Relaxed crystal structures

Mg8Ga (I4/mmm), relaxed in r2SCAN:
{"group": "I4/mmm", "cell": {"a": 9.353, "c": 4.402}, "sites": [["Mg", "8h", 0.3387, 0.3387, 0], ["Mg", "8i", 0.3276, 0, 0], ["Ga", "2a", 0, 0, 0]]}

Mg4PdGa2 (Cmmm), relaxed in r2SCAN:
{"group": "Cmmm", "cell": {"a": 7.194, "b": 8.442, "c": 4.311}, "sites": [["Mg", "4e", 0.25, 0.25, 0], ["Mg", "4h", 0.2897, 0, 0.5], ["Pd", "2a", 0, 0, 0], ["Ga", "4j", 0, 0.2117, 0.5]]}

Mg6GaGe2 (Immm), relaxed in PBEsol:
{"group": "Immm", "cell": {"a": 4.48, "b": 6.419, "c": 13.62}, "sites": [["Mg", "4g", 0, 0.2527, 0], ["Mg", "8l", 0, 0.2516, 0.3341], ["Ga", "2b", 0, 0.5, 0.5], ["Ge", "4j", 0.5, 0, 0.3328]]}

LiMg3Ga (Cmcm), relaxed in r2SCAN:
{"group": "Cmcm", "cell": {"a": 4.567, "b": 18.364, "c": 4.558}, "sites": [["Li", "4c", 0, 0.1549, 0.25], ["Mg", "4c", 0, 0.5612, 0.25], ["Mg", "4c", 0, 0.7499, 0.25], ["Mg", "4c", 0, 0.942, 0.25], ["Ga", "4c", 0, 0.3436, 0.25]]}

PrMg4Ga2 (Cmmm), relaxed in r2SCAN:
{"group": "Cmmm", "cell": {"a": 4.401, "b": 16.223, "c": 4.384}, "sites": [["Pr", "2a", 0, 0, 0], ["Mg", "4i", 0, 0.3211, 0], ["Mg", "4j", 0, 0.1771, 0.5], ["Ga", "4j", 0, 0.4246, 0.5]]}

Na2Mg5Ga3 (I4/mmm), relaxed in r2SCAN:
{"group": "I4/mmm", "cell": {"a": 4.399, "c": 23.431}, "sites": [["Na", "4e", 0, 0, 0.2951], ["Mg", "2a", 0, 0, 0], ["Mg", "8g", 0, 0.5, 0.0874], ["Ga", "2b", 0, 0, 0.5], ["Ga", "4e", 0, 0, 0.1604]]}

Cs2Mg5Ga3 (I4/mmm), relaxed in r2SCAN:
{"group": "I4/mmm", "cell": {"a": 4.859, "c": 24.809}, "sites": [["Cs", "4e", 0, 0, 0.3031], ["Mg", "2a", 0, 0, 0], ["Mg", "8g", 0, 0.5, 0.0724], ["Ga", "2b", 0, 0, 0.5], ["Ga", "4e", 0, 0, 0.1229]]}
